Relaxed structures: F-43m ScAuSn(110) on F-43m GaAs(110)

3 cells of ScAuSn(110) on 4 of GaAs(110), with [1-1-2] along [1-10]; the film is strained by +1.1% and +1.1% in the plane and −0.7% along its normal. The learned potential PET-MAD placed the film on the substrate, for up to three pairs of terminations. DFT then relaxed up to 6 Å on each side of the interface, with the rest of the substrate held and the rest of the film rigid, and the same atoms of each slab alone.

The interface (48 As, 30 Au, 48 Ga, 30 Sc and 30 Sn atoms), relaxed in r2SCAN+rVV10:
186
Lattice="7.9899 0 0 0 11.2994 0 0 0 60.48" pbc="T T F"
As 3.987 1.229 7.705
As 7.982 1.229 7.705
As 3.987 6.878 7.705
As 7.982 6.878 7.705
Ga 1.99 2.421 8.374
Ga 5.985 2.421 8.374
Ga 1.99 8.071 8.374
Ga 5.985 8.071 8.374
Ga 3.994 0.015 9.858
Ga 7.989 0.015 9.858
Ga 3.994 5.665 9.858
Ga 7.989 5.665 9.858
As 1.995 4.246 9.958
As 5.99 4.246 9.958
As 1.995 9.896 9.958
As 5.99 9.896 9.958
As 3.994 1.387 11.924
As 7.989 1.387 11.924
As 3.994 7.037 11.924
As 7.989 7.037 11.924
Ga 1.997 2.811 11.956
Ga 5.992 2.811 11.956
Ga 1.997 8.46 11.956
Ga 5.992 8.46 11.956
Ga 0 0 13.938
Ga 3.995 0 13.938
As 1.998 4.237 13.938
As 5.992 4.237 13.938
Ga 0 5.65 13.938
Ga 3.995 5.65 13.938
As 1.998 9.887 13.938
As 5.992 9.887 13.938
As 0 1.412 15.935
As 3.995 1.412 15.935
Ga 1.998 2.825 15.935
Ga 5.992 2.825 15.935
As 0 7.062 15.935
As 3.995 7.062 15.935
Ga 1.998 8.475 15.935
Ga 5.992 8.475 15.935
Ga 0 0 17.933
Ga 3.995 0 17.933
As 1.998 4.237 17.933
As 5.992 4.237 17.933
Ga 0 5.65 17.933
Ga 3.995 5.65 17.933
As 1.998 9.887 17.933
As 5.992 9.887 17.933
As 0 1.412 19.93
As 3.995 1.412 19.93
Ga 1.998 2.825 19.93
Ga 5.992 2.825 19.93
As 0 7.062 19.93
As 3.995 7.062 19.93
Ga 1.998 8.475 19.93
Ga 5.992 8.475 19.93
Ga 0 0 21.927
Ga 3.995 0 21.927
As 1.998 4.237 21.927
As 5.992 4.237 21.927
Ga 0 5.65 21.927
Ga 3.995 5.65 21.927
As 1.998 9.887 21.927
As 5.992 9.887 21.927
As 0 1.412 23.925
As 3.995 1.412 23.925
Ga 1.998 2.825 23.925
Ga 5.992 2.825 23.925
As 0 7.062 23.925
As 3.995 7.062 23.925
Ga 1.998 8.475 23.925
Ga 5.992 8.475 23.925
As 1.969 4.297 25.874
As 5.989 4.296 25.906
Ga 7.974 5.712 25.936
As 5.982 9.853 25.938
Ga 0 11.255 25.906
Ga 4.015 11.288 25.906
Ga 3.976 5.691 25.964
As 2.026 9.873 25.961
As 4.018 1.53 27.812
Ga 1.93 2.793 27.752
As 7.967 1.373 27.885
Ga 6.077 2.916 27.895
As 7.982 7.186 27.915
Ga 2.015 8.538 28.04
Ga 5.89 8.482 27.98
As 3.954 6.999 28.061
Ga 0.149 5.57 29.674
As 2.033 4.051 29.868
Ga 4.182 5.345 29.912
As 5.782 9.96 29.908
Ga 7.814 0.114 30.011
Ga 3.877 0.509 29.972
As 6.296 4.061 30.068
As 1.904 9.969 30.066
Sc 1.266 2.66 32.128
Sc 6.292 6.346 32.061
Au 3.906 1.723 32.243
Au 1.078 5.641 32.229
Sn 1.064 8.389 32.155
Sc 3.879 10.237 32.182
Sn 6.582 0.809 32.346
Au 6.457 9.187 32.309
Sn 3.698 4.597 32.478
Sn 7.827 4.615 34.447
Au 2.504 9.324 34.447
Sn 2.538 0.837 34.474
Au 7.909 1.83 34.51
Sc 5.236 2.738 34.479
Au 5.209 5.581 34.525
Sc 2.52 6.54 34.497
Sn 5.145 8.357 34.503
Sc 7.856 10.268 34.485
Sn 6.517 0.857 36.738
Au 3.864 1.806 36.737
Sc 1.208 2.752 36.737
Sn 3.854 4.623 36.738
Au 1.201 5.572 36.737
Sc 6.534 6.519 36.737
Sn 1.191 8.39 36.738
Au 6.527 9.339 36.737
Sc 3.871 10.285 36.737
Sn 2.522 0.857 39.001
Au 7.859 1.806 39.001
Sc 5.203 2.752 39.001
Sn 7.849 4.623 39.001
Au 5.196 5.572 39.001
Sc 2.54 6.519 39.001
Sn 5.186 8.39 39.001
Au 2.533 9.339 39.001
Sc 7.866 10.285 39.001
Sn 6.517 0.857 41.265
Au 3.864 1.806 41.264
Sc 1.208 2.752 41.265
Sn 3.854 4.623 41.265
Au 1.201 5.572 41.264
Sc 6.534 6.519 41.265
Sn 1.191 8.39 41.265
Au 6.527 9.339 41.264
Sc 3.871 10.285 41.265
Sn 2.522 0.857 43.529
Au 7.859 1.806 43.528
Sc 5.203 2.752 43.528
Sn 7.849 4.623 43.529
Au 5.196 5.572 43.528
Sc 2.54 6.519 43.528
Sn 5.186 8.39 43.529
Au 2.533 9.339 43.528
Sc 7.866 10.285 43.528
Sn 6.517 0.857 45.792
Au 3.864 1.806 45.792
Sc 1.208 2.752 45.792
Sn 3.854 4.623 45.792
Au 1.201 5.572 45.792
Sc 6.534 6.519 45.792
Sn 1.191 8.39 45.792
Au 6.527 9.339 45.792
Sc 3.871 10.285 45.792
Sn 2.522 0.857 48.056
Au 7.859 1.806 48.056
Sc 5.203 2.752 48.056
Sn 7.849 4.623 48.056
Au 5.196 5.572 48.056
Sc 2.54 6.519 48.056
Sn 5.186 8.39 48.056
Au 2.533 9.339 48.056
Sc 7.866 10.285 48.056
Sn 6.496 0.843 50.321
Au 3.834 1.783 50.307
Sc 1.218 2.758 50.331
Sn 3.833 4.609 50.321
Au 1.171 5.549 50.307
Sc 6.544 6.525 50.331
Sn 1.169 8.376 50.321
Au 6.498 9.316 50.307
Sc 3.881 10.291 50.331
Au 7.943 1.872 52.517
Sc 5.251 2.79 52.465
Au 5.279 5.639 52.517
Sc 2.588 6.557 52.465
Au 2.616 9.405 52.517
Sc 7.914 10.323 52.465
Sn 2.598 0.919 52.795
Sn 7.924 4.685 52.795
Sn 5.261 8.452 52.795

The strained slab of F-43m ScAuSn(110) alone (30 Au, 30 Sc and 30 Sn atoms), relaxed in r2SCAN+rVV10:
90
Lattice="7.9899 0 0 0 11.2994 0 0 0 34.56" pbc="T T F"
Sn 6.611 1.034 6.921
Sn 3.948 4.8 6.921
Sn 1.284 8.567 6.921
Au 3.93 1.961 7.237
Sc 1.255 2.898 7.206
Au 1.267 5.728 7.237
Sc 6.582 6.665 7.206
Au 6.594 9.494 7.237
Sc 3.919 10.431 7.206
Sn 2.494 0.953 9.359
Au 7.856 1.921 9.379
Sc 5.214 2.876 9.359
Sn 7.821 4.72 9.359
Au 5.192 5.688 9.379
Sc 2.551 6.643 9.359
Sn 5.157 8.486 9.359
Au 2.529 9.454 9.379
Sc 7.878 10.409 9.359
Sn 6.505 0.966 11.618
Au 3.852 1.915 11.618
Sc 1.195 2.862 11.618
Sn 3.842 4.733 11.618
Au 1.188 5.682 11.618
Sc 6.522 6.628 11.618
Sn 1.178 8.499 11.618
Au 6.515 9.448 11.618
Sc 3.859 10.395 11.618
Sn 2.51 0.966 13.882
Au 7.847 1.915 13.881
Sc 5.19 2.862 13.881
Sn 7.837 4.733 13.882
Au 5.183 5.682 13.881
Sc 2.527 6.628 13.881
Sn 5.173 8.499 13.882
Au 2.52 9.448 13.881
Sc 7.854 10.395 13.881
Sn 6.505 0.966 16.145
Au 3.852 1.915 16.145
Sc 1.195 2.862 16.145
Sn 3.842 4.733 16.145
Au 1.188 5.682 16.145
Sc 6.522 6.628 16.145
Sn 1.178 8.499 16.145
Au 6.515 9.448 16.145
Sc 3.859 10.395 16.145
Sn 2.51 0.966 18.409
Au 7.847 1.915 18.409
Sc 5.19 2.862 18.409
Sn 7.837 4.733 18.409
Au 5.183 5.682 18.409
Sc 2.527 6.628 18.409
Sn 5.173 8.499 18.409
Au 2.52 9.448 18.409
Sc 7.854 10.395 18.409
Sn 6.505 0.966 20.673
Au 3.852 1.915 20.672
Sc 1.195 2.862 20.672
Sn 3.842 4.733 20.673
Au 1.188 5.682 20.672
Sc 6.522 6.628 20.672
Sn 1.178 8.499 20.673
Au 6.515 9.448 20.672
Sc 3.859 10.395 20.672
Sn 2.51 0.966 22.937
Au 7.847 1.915 22.936
Sc 5.19 2.862 22.936
Sn 7.837 4.733 22.937
Au 5.183 5.682 22.936
Sc 2.527 6.628 22.936
Sn 5.173 8.499 22.937
Au 2.52 9.448 22.936
Sc 7.854 10.395 22.936
Sn 6.483 0.952 25.202
Au 3.822 1.892 25.188
Sc 1.205 2.868 25.211
Sn 3.82 4.719 25.202
Au 1.158 5.659 25.188
Sc 6.532 6.634 25.211
Sn 1.157 8.485 25.202
Au 6.485 9.425 25.188
Sc 3.868 10.401 25.211
Sc 5.238 2.9 27.346
Sc 2.575 6.666 27.346
Sc 7.902 10.433 27.346
Au 7.93 1.982 27.398
Au 5.267 5.748 27.398
Au 2.604 9.515 27.398
Sn 2.585 1.028 27.676
Sn 7.912 4.795 27.676
Sn 5.248 8.561 27.676
